Relaxed point defects in Ge4Se9 (Pca21)

Each is one defect in a periodic cell, named by the atoms that it adds and removes. Nearby atoms may have rearranged, and its site needn't be the most stable one. Unless it was free, the lattice is the bulk crystal's, which may come from another functional.

Ge in place of one Se atom (Ge33Se71, charge -2), loosely relaxed in r2SCAN+rVV10:
104
Lattice="0 7.0306 -12.0865 0 -7.0306 -12.0865 -17.8403 0 0" pbc="T T T"
Se -3.783 -0.383 -20.471
Se -12.72 0.378 -20.488
Se -0.132 -2.317 -20.17
Se -15.866 -1.237 -20.199
Se -6.936 1.215 -20.181
Se -9.044 2.304 -20.172
Ge -11.933 -1.366 -19.091
Ge -3.009 1.333 -19.032
Ge -3.998 -2.177 -18.933
Ge -12.936 2.138 -18.9
Se -9.686 -1.172 -18.392
Se -0.754 1.151 -18.371
Se -15.235 2.386 -18.432
Se -6.275 -2.378 -18.332
Ge -15.241 -2.279 -18.149
Ge -0.715 -1.22 -18.126
Ge -9.65 1.201 -18.138
Ge -6.291 2.244 -18.124
Se -13.249 -1.482 -17.155
Se -4.305 1.486 -17.075
Se -2.626 -2.091 -17.017
Se -11.543 2.055 -16.985
Se -16.869 -1.679 -16.528
Se -7.977 1.684 -16.535
Ge -14.782 3.599 -14.612
Se -5.711 -3.856 -14.454
Se -5.553 -0.496 -14.478
Se -14.683 -3.262 -14.356
Se -5.862 3.213 -14.4
Se -13.726 0.284 -14.3
Se -2.127 1.061 -14.236
Se -17.002 2.614 -14.227
Se -1.932 -5.802 -14.133
Se -17.656 -4.729 -14.121
Se -8.848 -2.337 -14.053
Se -10.955 -1.195 -14.078
Se -8.853 4.751 -14.101
Ge -14.948 5.55 -13.062
Ge -5.919 -5.736 -13.05
Ge -14.825 -1.319 -12.996
Ge -5.94 1.301 -12.989
Ge -4.986 -2.174 -12.932
Ge -4.932 4.826 -12.921
Ge -13.832 -4.894 -12.847
Ge -13.763 2.232 -12.849
Se -17.101 -0.979 -12.545
Se -2.687 -2.303 -12.387
Se -2.677 4.617 -12.396
Se -8.156 -5.857 -12.313
Se -11.532 -4.668 -12.328
Ge -2.53 2.169 -12.347
Se -8.155 1.135 -12.166
Ge -16.965 1.401 -12.177
Se -11.481 2.454 -12.209
Se -17.147 5.925 -12.164
Ge -2.598 -4.682 -12.145
Ge -8.222 5.832 -12.066
Ge -17.1 -5.788 -12.037
Ge -11.571 -2.293 -12.05
Ge -8.224 -1.24 -12.039
Ge -11.574 4.826 -12.044
Se -4.542 -5.607 -11.151
Se -4.524 1.496 -11.148
Se -13.55 5.666 -11.102
Se -6.319 -2.184 -10.975
Se -13.577 -1.617 -11.013
Se -6.307 4.955 -10.985
Se -15.211 -4.889 -10.924
Se -15.052 1.864 -10.863
Se -0.857 1.908 -10.641
Se -0.947 -5.128 -10.497
Se -9.909 5.466 -10.451
Se -9.905 -1.737 -10.438
Se -3.798 -0.418 -8.434
Se -12.732 0.352 -8.384
Se -3.202 3.25 -8.413
Se -12.126 3.746 -8.383
Se -3.216 -3.795 -8.346
Se -12.048 -3.284 -8.325
Se -0.103 -2.293 -8.077
Se -15.848 -1.178 -8.092
Se -6.979 1.234 -8.122
Se -9.089 2.315 -8.099
Ge -11.91 -1.35 -6.959
Ge -3.018 1.327 -7.042
Ge -4.011 -2.157 -6.821
Ge -12.948 2.143 -6.832
Se -9.665 -1.135 -6.266
Se -0.782 1.165 -6.317
Se -6.283 -2.393 -6.221
Se -15.223 2.364 -6.248
Ge -15.222 -2.264 -6.059
Ge -6.335 2.269 -6.076
Ge -0.718 -1.204 -6.041
Ge -9.661 1.236 -6.042
Se -4.347 1.435 -5.106
Se -13.224 -1.536 -5.022
Se -2.609 -2.098 -4.919
Se -11.569 2.07 -4.912
Se -16.846 -1.622 -4.451
Se -7.994 1.764 -4.449
Se -5.242 -0.443 -2.406
Se -14.115 0.37 -2.282
Se -10.952 -1.162 -2.022

Ge in place of one Se atom (Ge33Se71, charge +1, atomic moments summing to 0.6 μB), loosely relaxed in r2SCAN+rVV10:
104
Lattice="0 7.0306 -12.0865 0 -7.0306 -12.0865 -17.8403 0 0" pbc="T T T"
Se -3.793 -0.386 -20.47
Se -12.678 0.34 -20.477
Se -15.919 -1.232 -20.21
Se -6.94 1.161 -20.159
Se -9.053 2.225 -20.168
Ge -11.921 -1.411 -19.073
Ge -3.019 1.323 -19.028
Ge -4.048 -2.181 -18.934
Ge -12.947 2.108 -18.914
Se -6.33 -2.402 -18.39
Se -15.241 2.324 -18.401
Se -9.7 -1.211 -18.307
Se -0.781 1.118 -18.312
Ge -15.274 -2.326 -18.202
Ge -0.772 -1.257 -18.134
Ge -9.665 1.169 -18.113
Ge -6.336 2.244 -18.126
Se -13.303 -1.513 -17.178
Se -4.356 1.452 -17.107
Se -2.679 -2.112 -17.01
Se -11.569 2.057 -17.001
Se -16.921 -1.795 -16.563
Se -8 1.704 -16.514
Se -14.665 -3.36 -14.585
Se -5.565 -3.798 -14.424
Se -5.411 -0.373 -14.444
Se -5.735 3.296 -14.365
Se -14.006 0.336 -14.344
Se -14.867 3.785 -14.27
Se -1.908 -5.371 -14.19
Se -17.512 -4.747 -14.242
Se -8.875 -2.018 -14.194
Se -1.999 1.2 -14.168
Se -11.016 -1.009 -14.15
Se -17.734 2.279 -14.109
Se -8.678 4.8 -14.138
Ge -14.949 -1.488 -13.169
Ge -5.787 -5.665 -12.99
Ge -13.597 -4.939 -13.039
Se -11.223 -4.663 -12.951
Ge -6.008 1.392 -12.99
Ge -14.862 5.796 -12.984
Ge -5.04 -2.088 -12.863
Ge -13.87 2.179 -12.811
Ge -4.832 4.873 -12.823
Se -17.172 -1.242 -12.449
Se -11.568 2.432 -12.36
Ge -11.5 -2.407 -12.265
Se -8.004 -5.838 -12.198
Se -2.767 -2.088 -12.201
Se -2.567 4.584 -12.237
Ge -8.309 -1.104 -12.06
Ge -17.149 1.139 -12.086
Se -8.202 1.273 -12.122
Ge -2.617 2.197 -12.103
Ge -11.46 4.819 -12.148
Ge -8.105 5.843 -12.061
Ge -2.521 -4.442 -12.042
Ge -16.776 -5.272 -11.93
Se -16.917 6.362 -11.942
Se -13.738 -2.091 -11.167
Se -4.421 -5.463 -11.084
Se -4.605 1.399 -11.111
Se -13.43 5.652 -11.138
Se -6.463 -2.132 -10.981
Se -15.224 1.895 -10.902
Se -6.211 4.974 -10.917
Ge -14.559 -4.608 -10.759
Se -0.783 -4.826 -10.503
Se -10.038 -1.685 -10.538
Se -0.996 1.546 -10.484
Se -9.808 5.299 -10.509
Se -12.751 0.295 -8.465
Se -12.063 -3.34 -8.381
Se -3.794 -0.418 -8.375
Se -3.195 3.235 -8.374
Se -12.099 3.735 -8.412
Se -3.198 -3.784 -8.306
Se -0.214 -2.29 -8.067
Se -15.925 -1.245 -8.119
Se -6.979 1.168 -8.106
Se -9.083 2.26 -8.116
Se -0.187 4.712 -8.109
Ge -11.929 -1.395 -7.03
Ge -3.027 1.328 -6.981
Ge -12.972 2.096 -6.926
Ge -4.041 -2.165 -6.783
Se -15.256 2.325 -6.374
Se -9.694 -1.186 -6.313
Se -6.321 -2.402 -6.232
Se -0.798 1.157 -6.218
Ge -15.269 -2.321 -6.096
Ge -9.676 1.189 -6.065
Ge -6.369 2.246 -6.077
Ge -0.76 -1.217 -6.005
Se -13.265 -1.561 -5.106
Se -4.391 1.425 -5.077
Se -11.626 2.014 -4.989
Se -2.654 -2.086 -4.873
Se -16.895 -1.752 -4.452
Se -8.026 1.734 -4.45
Se -14.029 0.317 -2.474
Se -4.998 -0.371 -2.297
Se -10.799 -1.164 -2.091

Ge in place of one Se atom (Ge33Se71, charge +3, atomic moments summing to 0.6 μB), loosely relaxed in r2SCAN+rVV10:
104
Lattice="0 7.0306 -12.0865 0 -7.0306 -12.0865 -17.8403 0 0" pbc="T T T"
Se -3.73 -0.443 -20.538
Se -12.778 0.401 -20.428
Se -15.833 -1.195 -20.173
Se -6.998 1.207 -20.242
Se -9.088 2.303 -20.175
Ge -11.907 -1.349 -19.076
Ge -2.971 1.278 -19.103
Ge -3.949 -2.201 -18.959
Ge -12.919 2.137 -18.815
Se -6.241 -2.423 -18.466
Se -9.666 -1.167 -18.384
Se -0.731 1.117 -18.387
Ge -6.315 2.237 -18.207
Ge -15.208 -2.264 -18.146
Ge -0.693 -1.246 -18.121
Ge -9.621 1.196 -18.131
Se -15.206 2.453 -18.019
Se -4.355 1.388 -17.211
Se -13.215 -1.487 -17.133
Se -2.603 -2.108 -17.013
Se -11.495 2.087 -16.956
Se -7.93 1.676 -16.552
Se -16.851 -1.722 -16.515
Ge -15.585 3.287 -15.145
Se -14.112 0.619 -14.572
Se -14.58 -3.318 -14.49
Se -17.713 2.389 -14.381
Se -5.816 3.35 -14.429
Se -5.714 -3.602 -14.337
Se -10.752 -1.263 -14.288
Se -4.803 -0.196 -14.214
Se -10.937 5.808 -14.155
Se -2.059 -5.814 -14.143
Se -17.788 -4.741 -14.112
Se -8.629 -2.326 -14.137
Se -2.647 0.819 -14.118
Se -8.809 4.757 -14.15
Ge -14.945 -1.301 -13.364
Ge -14.904 5.55 -13.18
Ge -5.995 -5.591 -13.013
Ge -5.969 1.579 -12.896
Ge -4.94 4.985 -12.924
Ge -13.875 -4.876 -12.809
Ge -4.789 -2.173 -12.678
Se -2.631 4.603 -12.553
Se -17.117 -1.09 -12.527
Se -8.217 1.164 -12.482
Se -8.254 -5.796 -12.391
Ge -17.118 1.289 -12.356
Ge -13.463 1.37 -12.398
Se -11.353 2.329 -12.378
Se -17.077 5.852 -12.261
Ge -11.434 -2.143 -12.207
Ge -17.167 -5.831 -12.09
Se -2.54 -2.446 -12.127
Ge -8.139 -1.191 -12.08
Ge -2.749 2.265 -12.136
Ge -11.555 4.765 -12.114
Ge -8.234 5.887 -12.121
Ge -2.655 -4.852 -12.047
Se -11.688 -4.49 -11.977
Se -13.466 -1.001 -11.409
Se -15.268 2.312 -11.217
Se -13.613 5.408 -11.179
Se -4.7 -5.492 -11.057
Se -6.309 5.058 -11
Se -15.306 -4.876 -10.949
Se -4.7 1.719 -10.934
Se -6.255 -1.93 -10.848
Se -0.918 1.751 -10.711
Se -1.016 -5.511 -10.462
Se -9.882 -1.584 -10.515
Se -9.905 5.352 -10.515
Se -3.105 -3.8 -8.35
Se -12.076 3.765 -8.372
Se -12.263 -3.226 -8.291
Se -3.68 -0.415 -8.336
Se -12.741 0.34 -8.301
Se -2.985 3.189 -8.32
Se -6.924 1.115 -8.088
Se -9.007 2.242 -8.098
Se -0.073 4.69 -8.067
Se -15.887 -1.205 -8.034
Se -0.087 -2.416 -7.929
Ge -11.866 -1.35 -6.896
Ge -2.907 1.295 -6.903
Ge -3.974 -2.216 -6.809
Ge -12.906 2.183 -6.807
Se -6.256 -2.406 -6.267
Se -15.184 2.386 -6.255
Se -9.623 -1.172 -6.235
Se -0.683 1.04 -6.109
Ge -6.27 2.239 -6.09
Ge -15.133 -2.153 -6.019
Ge -9.603 1.218 -6.026
Ge -0.753 -1.331 -5.909
Se -4.295 1.488 -5.028
Se -13.188 -1.435 -4.936
Se -11.506 2.087 -4.909
Se -2.651 -2.195 -4.826
Se -7.909 1.721 -4.446
Se -16.735 -1.6 -4.299
Se -5.147 -0.246 -2.365
Se -14.038 0.397 -2.31

Ge in place of one Se atom (Ge33Se71, charge -1, atomic moments summing to 0.6 μB), loosely relaxed in r2SCAN+rVV10:
104
Lattice="0 7.0306 -12.0865 0 -7.0306 -12.0865 -17.8403 0 0" pbc="T T T"
Se -3.771 -0.392 -20.495
Se -12.73 0.363 -20.501
Se -0.134 -2.302 -20.163
Se -15.864 -1.228 -20.198
Se -6.961 1.23 -20.207
Se -9.071 2.313 -20.169
Ge -11.929 -1.383 -19.117
Ge -3.012 1.341 -19.078
Ge -4.002 -2.161 -18.928
Ge -12.954 2.11 -18.904
Se -9.675 -1.186 -18.432
Se -0.775 1.162 -18.358
Se -15.25 2.338 -18.403
Se -6.278 -2.368 -18.345
Ge -6.327 2.258 -18.157
Ge -15.236 -2.262 -18.147
Ge -0.717 -1.211 -18.12
Ge -9.657 1.183 -18.144
Se -13.231 -1.489 -17.166
Se -4.34 1.467 -17.148
Se -2.623 -2.09 -17.012
Se -11.56 2.013 -16.993
Se -16.868 -1.664 -16.525
Se -7.978 1.679 -16.548
Ge -14.99 3.575 -14.645
Se -5.675 -3.788 -14.426
Se -14.666 -3.306 -14.366
Se -5.198 -0.405 -14.45
Se -5.776 3.24 -14.424
Se -13.827 0.244 -14.342
Se -1.98 1.314 -14.256
Se -17.182 2.42 -14.193
Se -1.934 -5.778 -14.129
Se -17.656 -4.714 -14.089
Se -8.792 -2.276 -14.097
Se -10.916 -1.198 -14.1
Se -8.849 4.8 -14.146
Ge -14.972 5.539 -13.084
Ge -5.91 -5.689 -13.043
Ge -14.811 -1.387 -12.98
Ge -5.891 1.339 -13.015
Ge -4.908 -2.154 -12.88
Ge -13.783 2.221 -12.946
Ge -4.942 4.871 -12.908
Ge -13.832 -4.934 -12.844
Se -17.066 -1.076 -12.361
Se -8.141 -5.828 -12.291
Se -11.538 -4.682 -12.308
Se -2.635 -2.337 -12.289
Se -11.492 2.443 -12.335
Se -2.666 4.721 -12.346
Se -8.114 1.158 -12.237
Ge -2.513 2.323 -12.244
Se -17.148 5.912 -12.172
Ge -2.579 -4.721 -12.107
Ge -11.53 -2.301 -12.071
Ge -8.193 -1.218 -12.053
Ge -16.974 1.304 -12.106
Ge -11.587 4.81 -12.1
Ge -8.236 5.856 -12.096
Ge -17.099 -5.801 -12.023
Se -4.473 1.492 -11.158
Se -4.549 -5.595 -11.134
Se -13.575 5.595 -11.132
Se -6.282 -2.109 -10.96
Se -13.521 -1.589 -11.024
Se -6.335 4.95 -10.997
Se -15.199 -4.93 -10.912
Se -15.041 1.938 -10.92
Se -0.86 1.911 -10.587
Se -0.944 -5.198 -10.459
Se -9.87 -1.722 -10.458
Se -9.925 5.424 -10.501
Se -3.218 -3.775 -8.371
Se -3.812 -0.401 -8.422
Se -3.207 3.261 -8.398
Se -12.123 3.717 -8.39
Se -12.08 -3.285 -8.307
Se -12.761 0.321 -8.327
Se -0.139 -2.318 -8.093
Se -15.873 -1.226 -8.087
Se -6.978 1.225 -8.11
Se -9.095 2.295 -8.084
Ge -3.02 1.34 -7.03
Ge -11.932 -1.38 -6.903
Ge -4.037 -2.157 -6.835
Ge -12.958 2.142 -6.813
Se -0.781 1.155 -6.325
Se -6.311 -2.385 -6.24
Se -9.684 -1.154 -6.224
Se -15.232 2.382 -6.236
Ge -15.268 -2.308 -6.051
Ge -0.746 -1.215 -6.061
Ge -6.332 2.28 -6.076
Ge -9.667 1.224 -6.022
Se -4.343 1.462 -5.093
Se -13.286 -1.569 -4.984
Se -2.648 -2.072 -4.932
Se -11.577 2.065 -4.897
Se -16.914 -1.692 -4.448
Se -7.981 1.762 -4.445
Se -5.221 -0.401 -2.39
Se -14.148 0.347 -2.307
Se -10.957 -1.144 -2.056

Se in place of one Ge atom (Ge31Se73, charge +2), loosely relaxed in r2SCAN+rVV10:
104
Lattice="0 7.0306 -12.0865 0 -7.0306 -12.0865 -17.8403 0 0" pbc="T T T"
Se -12.634 0.38 -20.48
Se -3.763 -0.427 -20.435
Se -15.914 -1.233 -20.173
Se -6.919 1.062 -20.161
Se -9.002 2.192 -20.182
Ge -11.89 -1.369 -19.068
Ge -2.937 1.283 -19.028
Ge -4.012 -2.209 -18.884
Ge -12.884 2.134 -18.907
Se -15.163 2.369 -18.357
Se -6.282 -2.44 -18.325
Se -9.668 -1.197 -18.292
Se -0.713 1.07 -18.283
Ge -15.233 -2.335 -18.183
Ge -6.279 2.218 -18.179
Ge -0.742 -1.303 -18.107
Ge -9.605 1.181 -18.104
Se -13.269 -1.49 -17.174
Se -4.293 1.493 -17.127
Se -2.644 -2.139 -16.964
Se -11.509 2.074 -16.993
Se -16.9 -1.875 -16.542
Se -7.929 1.748 -16.531
Se -14.708 -3.222 -14.556
Se -5.733 -3.722 -14.406
Se -5.081 -0.315 -14.411
Se -14.61 3.71 -14.416
Se -13.793 0.341 -14.301
Se -5.745 3.323 -14.346
Se -0.107 -4.866 -14.204
Se -8.734 -2.259 -14.169
Se -10.851 -1.174 -14.196
Se -1.973 1.493 -14.111
Se -8.893 4.845 -14.055
Se -17.676 2.521 -14.04
Ge -14.946 -1.344 -13.153
Ge -14.961 5.607 -13.069
Ge -5.983 -5.599 -12.979
Ge -13.757 -4.798 -13.047
Ge -5.917 1.388 -12.991
Ge -4.922 -2.101 -12.864
Se -11.415 -4.801 -12.777
Ge -13.775 2.187 -12.783
Ge -5.011 4.927 -12.754
Se -17.332 5.703 -12.62
Se -17.161 -1.066 -12.459
Ge -11.352 -2.483 -12.276
Se -2.628 -2.378 -12.3
Se -8.175 1.189 -12.312
Se -17.095 -5.98 -12.2
Se -8.204 -5.745 -12.213
Se -11.543 2.539 -12.159
Ge -2.715 -4.739 -12.127
Ge -8.185 -1.176 -12.095
Ge -11.632 4.93 -12.051
Ge -17.129 1.304 -12.05
Ge -2.63 2.392 -12.001
Se -2.76 4.781 -12.024
Ge -8.305 5.943 -12.012
Se -13.628 -1.972 -11.139
Se -13.701 5.675 -11.101
Se -4.659 -5.47 -11.028
Se -4.613 1.528 -11.045
Se -14.63 -4.076 -10.893
Se -6.295 -2.023 -10.944
Se -15.163 1.977 -10.896
Se -6.45 4.997 -10.881
Se -0.899 -5.383 -10.621
Se -9.904 -1.789 -10.545
Se -0.946 1.755 -10.434
Se -10.033 5.585 -10.433
Se -3.028 -3.876 -8.389
Se -3.657 -0.443 -8.446
Se -12.624 0.324 -8.435
Se -12.075 3.774 -8.407
Se -12.002 -3.281 -8.333
Se -3.161 3.207 -8.322
Se -0.06 -2.325 -8.104
Se -15.804 -1.217 -8.116
Se -6.934 1.153 -8.099
Se -9.022 2.264 -8.102
Se -0.163 4.68 -8.091
Ge -11.844 -1.359 -6.963
Ge -2.969 1.277 -6.971
Ge -3.931 -2.22 -6.909
Ge -12.904 2.128 -6.908
Se -6.229 -2.445 -6.443
Se -15.183 2.317 -6.328
Se -9.618 -1.17 -6.236
Se -0.731 1.116 -6.233
Ge -15.17 -2.281 -6.078
Ge -0.683 -1.256 -6.056
Ge -6.303 2.208 -6.064
Ge -9.62 1.206 -6.047
Se -13.218 -1.438 -5.055
Se -4.353 1.316 -5.076
Se -2.583 -2.16 -4.967
Se -11.559 2.049 -4.971
Se -16.833 -1.749 -4.465
Se -7.965 1.719 -4.437
Se -14.494 0.46 -2.361
Se -5.233 -0.346 -2.259
Se -11.005 -1.137 -2.05
Se -2.205 1.185 -2.104

Se in place of one Ge atom (Ge31Se73, charge -2), loosely relaxed in r2SCAN+rVV10:
104
Lattice="0 7.0306 -12.0865 0 -7.0306 -12.0865 -17.8403 0 0" pbc="T T T"
Se -3.721 -0.455 -20.554
Se -12.664 0.328 -20.469
Se -15.826 -1.247 -20.201
Se -6.941 1.175 -20.224
Se -9.044 2.272 -20.168
Ge -2.991 1.289 -19.13
Ge -3.958 -2.216 -18.98
Ge -11.914 -1.415 -19.034
Ge -12.916 2.072 -18.877
Se -6.241 -2.394 -18.397
Se -9.641 -1.227 -18.402
Se -0.751 1.127 -18.427
Se -15.201 2.246 -18.301
Ge -6.293 2.202 -18.178
Ge -15.2 -2.222 -18.115
Ge -0.692 -1.243 -18.147
Ge -9.615 1.139 -18.136
Se -4.319 1.357 -17.193
Se -2.599 -2.133 -17.05
Se -13.25 -1.371 -17.099
Se -11.5 1.97 -16.974
Se -16.853 -1.597 -16.525
Se -7.934 1.662 -16.55
Se -5.631 -3.879 -14.471
Se -5.394 -0.508 -14.485
Se -14.786 -3.373 -14.395
Se -5.634 3.157 -14.442
Se -14.785 3.632 -14.4
Se -13.944 0.308 -14.265
Se -1.764 1.406 -14.327
Se -1.953 -5.697 -14.22
Se -17.644 -4.652 -14.169
Se -17.343 2.527 -14.248
Se -8.863 4.823 -14.16
Se -9.075 -2.048 -14.127
Se -11.358 -0.948 -14.099
Ge -14.909 5.556 -13.16
Ge -5.909 -5.759 -13.086
Ge -14.888 -1.373 -13.078
Ge -5.842 1.284 -13.013
Ge -13.824 -4.913 -12.881
Ge -5.059 -2.212 -12.88
Ge -4.927 4.826 -12.912
Se -11.627 2.643 -12.818
Se -11.534 -4.509 -12.416
Se -17.139 -1.031 -12.436
Se -17.154 5.881 -12.432
Se -8.131 -5.875 -12.309
Ge -2.392 2.321 -12.282
Ge -2.609 -4.712 -12.169
Se -2.792 -2.324 -12.187
Ge -16.819 1.322 -12.244
Se -2.679 4.715 -12.232
Ge -11.575 4.94 -12.199
Ge -17.107 -5.833 -12.149
Ge -11.717 -2.133 -12.063
Ge -8.376 -1.097 -12.112
Se -8.034 1.277 -12.128
Ge -8.232 5.813 -12.089
Se -4.541 -5.673 -11.183
Se -4.293 1.303 -11.242
Se -13.561 5.635 -11.182
Se -12.886 1.689 -11.107
Se -15.22 -5.058 -10.966
Se -6.527 -2.178 -11.03
Se -13.78 -1.76 -11.008
Se -6.337 4.873 -11.008
Se -15.128 2.377 -10.883
Se -0.7 1.951 -10.657
Se -0.942 -5.235 -10.565
Se -10.085 -1.389 -10.484
Se -9.952 5.443 -10.514
Se -3.212 -3.828 -8.415
Se -3.785 -0.453 -8.443
Se -3.175 3.182 -8.427
Se -12.042 -3.291 -8.251
Se -12.147 3.716 -8.344
Se -12.814 0.24 -8.173
Se -7.005 1.175 -8.098
Se -9.123 2.244 -8.075
Se -0.079 4.678 -8.085
Se -0.079 -2.378 -8.035
Se -15.805 -1.303 -7.946
Ge -2.995 1.276 -7.036
Ge -4.003 -2.211 -6.864
Ge -11.929 -1.44 -6.763
Ge -12.962 2.141 -6.756
Se -6.278 -2.444 -6.281
Se -0.772 1.097 -6.284
Se -15.223 2.415 -6.166
Se -9.672 -1.156 -6.117
Ge -6.331 2.259 -6.09
Ge -0.696 -1.282 -6.003
Ge -9.673 1.224 -5.977
Ge -15.237 -2.412 -5.901
Se -4.35 1.412 -5.117
Se -2.645 -2.144 -4.943
Se -13.219 -1.766 -4.833
Se -11.568 2.097 -4.848
Se -7.982 1.827 -4.434
Se -16.918 -1.798 -4.342
Se -5.258 -0.489 -2.43
Se -13.986 0.331 -2.352
Se -10.887 -0.949 -2.109

Se in place of one Ge atom (Ge31Se73, charge +1, atomic moments summing to 0.7 μB), loosely relaxed in r2SCAN+rVV10:
104
Lattice="0 7.0306 -12.0865 0 -7.0306 -12.0865 -17.8403 0 0" pbc="T T T"
Se -3.782 -0.418 -20.498
Se -12.651 0.374 -20.519
Se -15.888 -1.232 -20.2
Se -6.932 1.135 -20.195
Se -9.03 2.232 -20.194
Ge -11.897 -1.371 -19.114
Ge -2.972 1.291 -19.081
Ge -4.018 -2.189 -18.93
Ge -12.911 2.118 -18.935
Se -6.295 -2.426 -18.378
Se -0.737 1.105 -18.354
Se -15.192 2.337 -18.376
Se -9.672 -1.197 -18.34
Ge -15.235 -2.319 -18.187
Ge -6.299 2.237 -18.182
Ge -0.732 -1.27 -18.14
Ge -9.622 1.177 -18.134
Se -13.249 -1.491 -17.206
Se -4.307 1.482 -17.16
Se -2.648 -2.099 -17.012
Se -11.526 2.062 -17.025
Se -16.9 -1.826 -16.555
Se -7.941 1.706 -16.548
Se -14.568 -3.198 -14.599
Se -5.176 -0.32 -14.452
Se -5.694 -3.733 -14.403
Se -5.751 3.334 -14.37
Se -14.57 3.7 -14.426
Se -13.875 0.346 -14.338
Se -8.796 -2.264 -14.136
Se -10.922 -1.207 -14.143
Se -1.97 1.369 -14.149
Se -17.677 2.397 -14.082
Se -8.815 4.8 -14.078
Se -2.004 -5.768 -13.955
Se -17.709 -4.821 -13.87
Ge -14.871 -1.391 -13.106
Ge -14.91 5.624 -13.093
Ge -5.913 -5.612 -12.982
Ge -13.805 -4.823 -13.039
Ge -5.954 1.395 -13.022
Ge -4.95 -2.072 -12.875
Ge -13.783 2.161 -12.798
Ge -4.947 4.92 -12.792
Se -11.477 -4.771 -12.597
Se -17.207 5.602 -12.567
Se -17.109 -1.146 -12.415
Se -8.152 -5.785 -12.259
Se -8.205 1.205 -12.325
Ge -11.478 -2.433 -12.18
Se -2.677 -2.24 -12.242
Se -11.543 2.482 -12.161
Ge -8.235 -1.166 -12.088
Ge -17.101 1.226 -12.075
Ge -2.613 2.302 -12.052
Se -2.69 4.689 -12.128
Ge -11.578 4.877 -12.068
Ge -2.65 -4.6 -11.961
Ge -8.234 5.907 -12.039
Se -17.067 -5.983 -11.853
Se -15.059 -4.263 -11.082
Se -13.642 -1.934 -11.097
Se -4.614 1.487 -11.094
Se -13.622 5.652 -11.136
Se -4.65 -5.418 -11.011
Se -6.333 -2.02 -10.963
Se -15.184 2.01 -10.91
Se -6.36 5.003 -10.901
Se -9.93 -1.752 -10.52
Se -0.947 1.669 -10.474
Se -9.952 5.502 -10.458
Se -0.97 -5.001 -10.3
Se -12.68 0.33 -8.467
Se -3.139 -3.822 -8.378
Se -12.072 -3.292 -8.377
Se -3.718 -0.404 -8.413
Se -3.149 3.227 -8.36
Se -12.071 3.746 -8.416
Se -0.124 -2.29 -8.096
Se -15.85 -1.226 -8.119
Se -6.92 1.159 -8.114
Se -9.019 2.257 -8.121
Se -0.148 4.701 -8.116
Ge -11.892 -1.364 -7.017
Ge -2.971 1.318 -6.973
Ge -12.912 2.115 -6.909
Ge -3.98 -2.167 -6.849
Se -6.273 -2.413 -6.359
Se -9.65 -1.193 -6.312
Se -15.188 2.332 -6.323
Se -0.737 1.137 -6.229
Ge -15.21 -2.311 -6.095
Ge -9.621 1.181 -6.075
Ge -6.304 2.223 -6.075
Ge -0.707 -1.235 -6.03
Se -13.234 -1.488 -5.092
Se -4.325 1.421 -5.061
Se -11.548 2.03 -4.982
Se -2.609 -2.132 -4.929
Se -16.852 -1.768 -4.465
Se -7.961 1.681 -4.46
Se -14.263 0.4 -2.41
Se -5.11 -0.329 -2.27
Se -10.934 -1.182 -2.055
